Relaxed surfaces of SnSeTi2Co2 (P-4m2)

Miller indices refer to the conventional cell with roughly a = 4.1 Å, c = 5.7 Å. A slab's termination, or an adsorbate's site, needn't be the most stable one. Unless it was free, the lattice is the bulk crystal's, which may come from another functional.

A (101) slab (10 Co, 5 Se, 5 Sn and 10 Ti atoms), relaxed in r2SCAN with the first 10 atoms held:
30
Lattice="4.0492 0 0 0 7.0316 0 0 0 29.5969" pbc="T T F"
Ti 2.025 1.202 12.316
Ti 0 4.718 12.316
Sn 0 0.036 13.971
Se 2.025 3.552 13.971
Co 0 4.634 14.733
Co 2.025 1.305 14.864
Ti 0 2.386 15.626
Ti 2.025 5.902 15.626
Se 2.025 1.22 17.281
Sn 0 4.736 17.281
Sn 0 4.696 7.376
Se 2.025 1.151 7.574
Co 0 2.283 8.105
Co 2.025 5.883 8.317
Ti 2.025 3.529 8.958
Ti 0 7.03 9.008
Sn 0 2.378 10.659
Se 2.025 5.863 10.681
Co 0 6.972 11.425
Co 2.025 3.625 11.567
Co 0 2.294 18.047
Co 2.025 6.014 18.171
Ti 0 0.061 18.94
Ti 2.025 3.552 18.928
Sn 0 2.412 20.628
Se 2.025 5.911 20.58
Co 2.025 3.705 21.428
Co 0 6.994 21.396
Ti 2.025 1.151 22.125
Ti 0 4.792 22.181

A (112) slab (12 Co, 6 Se, 6 Sn and 12 Ti atoms), relaxed in r2SCAN:
36
Lattice="5.7264 0 0 0 8.1141 0 0 0 25.0037" pbc="T T F"
Sn 0.118 4.127 7.15
Se 0.059 8.091 7.423
Co 4.386 1.965 7.543
Ti 2.871 8.083 7.549
Ti 2.965 4.107 7.594
Co 4.231 6.17 7.679
Ti 5.662 2.087 9.379
Ti 5.673 6.094 9.419
Co 1.48 8.036 9.385
Sn 2.808 2.043 9.49
Co 1.443 4.172 9.499
Se 2.815 6.105 9.522
Co 4.273 6.036 11.423
Ti 2.856 0.031 11.52
Sn 5.711 0.045 11.456
Ti 2.831 4.088 11.491
Se 5.693 4.084 11.477
Co 4.253 2.142 11.588
Co 1.389 4.014 13.416
Se 2.83 2.073 13.527
Ti 5.695 2.068 13.513
Sn 2.848 6.111 13.548
Ti 5.719 6.126 13.484
Co 1.409 0.121 13.581
Se 5.678 0.051 15.482
Co 4.307 1.984 15.504
Sn 5.671 4.114 15.514
Ti 2.81 0.063 15.584
Ti 2.799 4.07 15.625
Co 4.343 6.235 15.619
Co 1.368 8.101 17.325
Ti 0.102 2.049 17.41
Co 1.523 4.192 17.461
Ti 0.007 6.187 17.455
Se 2.923 6.18 17.581
Sn 2.981 2.03 17.854

A (100) slab (8 Co, 4 Se, 4 Sn and 8 Ti atoms), relaxed in r2SCAN with the first 12 atoms held:
24
Lattice="4.0492 0 0 0 5.7487 0 0 0 28.8722" pbc="T T F"
Sn 0 0 11.399
Co 2.025 1.551 11.399
Ti 0 2.874 11.399
Ti 2.025 0 13.424
Se 2.025 2.874 13.424
Co 0 4.197 13.424
Sn 0 0 15.448
Co 2.025 1.551 15.448
Ti 0 2.874 15.448
Ti 2.025 0 17.473
Se 2.025 2.874 17.473
Co 0 4.197 17.473
Sn 0 5.576 7.078
Ti 0 2.721 7.512
Co 2.025 1.45 7.613
Ti 2.025 5.746 9.315
Se 2.025 2.889 9.431
Co 0 4.151 9.356
Sn 0 0.038 19.465
Co 2.025 1.524 19.492
Ti 0 2.929 19.558
Ti 2.025 0.053 21.441
Co 0 4.287 21.453
Se 2.025 2.84 21.558

A (001) slab (12 Co, 6 Se, 6 Sn and 12 Ti atoms), relaxed in r2SCAN with the first 18 atoms held:
36
Lattice="5.7264 0 0 0 5.7264 0 0 0 31.9461" pbc="T T F"
Co 1.432 1.432 13.099
Co 4.295 4.295 13.099
Ti 0 0 14.422
Se 2.863 0 14.422
Se 0 2.863 14.422
Ti 2.863 2.863 14.422
Co 4.295 1.432 15.745
Co 1.432 4.295 15.745
Sn 0 0 17.296
Ti 2.863 0 17.296
Ti 0 2.863 17.296
Sn 2.863 2.863 17.296
Co 1.432 1.432 18.847
Co 4.295 4.295 18.847
Ti 0 0 20.17
Se 2.863 0 20.17
Se 0 2.863 20.17
Ti 2.863 2.863 20.17
Co 4.295 4.295 7.714
Se 2.805 0.058 8.607
Se 0.058 2.805 8.607
Ti 0.001 0.001 8.728
Ti 2.862 2.862 8.728
Co 4.295 1.432 10.023
Co 1.432 4.295 10.023
Ti 5.723 2.866 11.517
Ti 2.866 5.723 11.517
Sn 0.002 0.002 11.563
Sn 2.861 2.861 11.563
Co 4.295 1.432 21.493
Co 1.432 4.295 21.493
Ti 2.581 0.282 22.818
Ti 0.282 2.581 22.818
Sn 3.108 3.108 23.227
Sn 5.482 5.482 23.227
Co 1.432 1.432 24.301

A (110) slab (10 Co, 5 Se, 5 Sn and 10 Ti atoms), relaxed in r2SCAN:
30
Lattice="5.7264 0 0 0 5.7487 0 0 0 29.016" pbc="T T F"
Co 4.594 4.249 7.748
Sn 2.75 0.1 8.469
Ti 5.624 5.748 8.837
Se 0.107 2.731 8.898
Ti 2.942 2.976 8.891
Co 1.496 4.229 10.245
Co 4.192 1.538 10.258
Ti 2.837 0 11.568
Se 2.833 2.873 11.691
Ti 5.696 2.882 11.652
Sn 5.702 5.746 11.661
Co 1.389 1.56 13.077
Co 4.278 4.188 13.079
Sn 2.833 0 14.508
Ti 5.696 0 14.508
Ti 2.834 2.874 14.508
Se 5.698 2.874 14.508
Co 4.278 1.561 15.937
Co 1.389 4.188 15.939
Se 2.833 2.876 17.325
Ti 2.837 0 17.448
Sn 5.702 0.002 17.356
Ti 5.696 2.867 17.364
Co 1.496 1.52 18.771
Co 4.192 4.211 18.758
Ti 2.942 2.772 20.125
Se 0.107 3.018 20.118
Ti 5.624 0.001 20.179
Sn 2.75 5.649 20.547
Co 4.594 1.499 21.268

A (201) slab (12 Co, 6 Se, 6 Sn and 12 Ti atoms), relaxed in r2SCAN with the first 14 atoms held:
36
Lattice="4.0492 0 0 0 12.1896 0 0 0 26.1578" pbc="T T F"
Ti 2.025 4.75 11.169
Sn 0 10.844 11.169
Co 2.025 0.118 11.685
Ti 0 1.366 12.124
Se 2.025 7.461 12.124
Co 0 8.709 12.564
Sn 0 4.077 13.079
Ti 2.025 10.172 13.079
Co 2.025 5.54 13.594
Se 2.025 0.694 14.034
Ti 0 6.788 14.034
Co 0 1.941 14.473
Ti 2.025 3.405 14.989
Sn 0 9.499 14.989
Sn 0 0.027 7.31
Co 2.025 1.323 8.074
Ti 0 2.646 8.446
Se 2.025 8.859 8.506
Co 0 10.087 8.723
Sn 0 5.377 9.006
Ti 2.025 11.538 9.225
Co 2.025 6.855 9.861
Ti 0 8.08 10.197
Se 2.025 2.042 10.288
Co 0 3.274 10.643
Co 2.025 10.946 15.461
Ti 0 0.041 15.98
Se 2.025 6.145 15.963
Co 0 7.397 16.45
Sn 0 2.792 16.875
Ti 2.025 8.786 16.902
Co 2.025 4.195 17.385
Ti 0 5.494 17.793
Se 2.025 11.46 17.836
Co 0 0.667 18.216
Ti 2.025 2.064 18.608

A (201) slab (12 Co, 6 Se, 6 Sn and 12 Ti atoms), relaxed in r2SCAN with the first 14 atoms held:
36
Lattice="4.0492 0 0 0 12.1896 0 0 0 26.1578" pbc="T T F"
Ti 2.025 4.75 11.169
Sn 0 10.844 11.169
Co 2.025 0.118 11.685
Ti 0 1.366 12.124
Se 2.025 7.461 12.124
Co 0 8.709 12.564
Sn 0 4.077 13.079
Ti 2.025 10.172 13.079
Co 2.025 5.54 13.594
Se 2.025 0.694 14.034
Ti 0 6.788 14.034
Co 0 1.941 14.473
Ti 2.025 3.405 14.989
Sn 0 9.499 14.989
Sn 0 0.036 7.324
Co 2.025 1.345 8.098
Ti 0 2.647 8.423
Se 2.025 8.852 8.509
Co 0 10.08 8.719
Sn 0 5.421 9.126
Ti 2.025 11.522 9.218
Co 2.025 6.846 9.857
Ti 0 8.098 10.198
Se 2.025 2.043 10.289
Co 0 3.274 10.641
Co 2.025 10.942 15.462
Ti 0 0.04 15.978
Se 2.025 6.149 15.961
Co 0 7.397 16.448
Sn 0 2.791 16.881
Ti 2.025 8.796 16.902
Co 2.025 4.205 17.373
Ti 0 5.494 17.789
Se 2.025 11.445 17.843
Co 0 0.657 18.211
Ti 2.025 2.027 18.599

A (113) slab (28 Co, 14 Se, 14 Sn and 28 Ti atoms), relaxed in r2SCAN:
84
Lattice="5.7264 0 0 0 20.6716 0 0 0 25.8474" pbc="T T F"
Se 0.125 19.798 7.404
Ti 3.021 19.743 7.632
Co 1.643 11.675 7.835
Sn 3.065 13.795 7.847
Co 4.361 1.002 7.885
Sn 0.066 3.246 7.93
Ti 2.902 3.184 8.337
Ti 0.182 13.599 8.357
Co 4.172 5.136 8.823
Co 1.361 15.621 8.766
Se 0.005 7.029 8.907
Ti 5.671 17.565 8.941
Ti 2.801 7.032 9.015
Se 2.854 17.48 9.003
Co 4.363 8.925 9.311
Co 1.521 19.416 9.328
Sn 5.641 11.068 9.566
Ti 2.774 11.354 9.667
Sn 2.815 0.824 9.841
Ti 5.67 0.861 9.752
Co 4.335 13.261 10.163
Co 1.409 2.861 10.259
Ti 5.643 4.751 10.534
Ti 2.839 15.132 10.491
Se 2.786 4.751 10.635
Se 5.699 15.193 10.57
Co 1.45 6.676 10.852
Co 4.326 17.089 10.851
Ti 5.644 8.726 11.227
Sn 2.782 8.812 11.24
Sn 0.01 19.147 11.37
Ti 2.884 19.114 11.394
Co 1.37 10.86 11.738
Co 4.262 0.489 11.896
Ti 5.705 12.744 12.032
Se 2.839 12.766 12.08
Ti 2.811 2.411 12.211
Se 5.677 2.42 12.205
Co 1.431 14.687 12.405
Co 4.225 4.329 12.495
Ti 2.843 6.395 12.924
Sn 5.695 6.395 12.924
Ti 0.014 16.731 12.924
Sn 2.872 16.731 12.924
Co 4.225 8.461 13.353
Co 1.431 18.774 13.443
Ti 2.811 10.379 13.637
Se 5.677 10.369 13.643
Se 2.839 0.023 13.767
Ti 5.705 0.046 13.815
Co 4.262 12.3 13.951
Co 1.37 1.929 14.109
Sn 0.01 14.314 14.477
Ti 2.884 14.347 14.453
Sn 2.782 3.977 14.608
Ti 5.644 4.064 14.62
Co 1.45 6.113 14.995
Co 4.326 16.372 14.996
Se 2.786 8.038 15.212
Ti 5.643 8.039 15.314
Se 5.699 18.268 15.277
Ti 2.839 18.329 15.356
Co 1.409 9.929 15.589
Co 4.335 20.2 15.685
Sn 2.815 11.966 16.007
Ti 5.67 11.928 16.096
Ti 2.774 1.436 16.181
Sn 5.641 1.722 16.282
Co 4.363 3.865 16.537
Co 1.521 14.045 16.52
Ti 2.801 5.757 16.833
Se 2.854 15.981 16.845
Se 0.005 5.76 16.94
Ti 5.671 15.896 16.907
Co 4.172 7.653 17.025
Co 1.361 17.84 17.082
Ti 2.902 9.605 17.51
Ti 0.182 19.862 17.491
Sn 0.066 9.543 17.918
Co 1.643 1.114 18.012
Co 4.361 11.787 17.963
Sn 3.065 19.666 18
Ti 3.021 13.718 18.216
Se 0.125 13.663 18.444
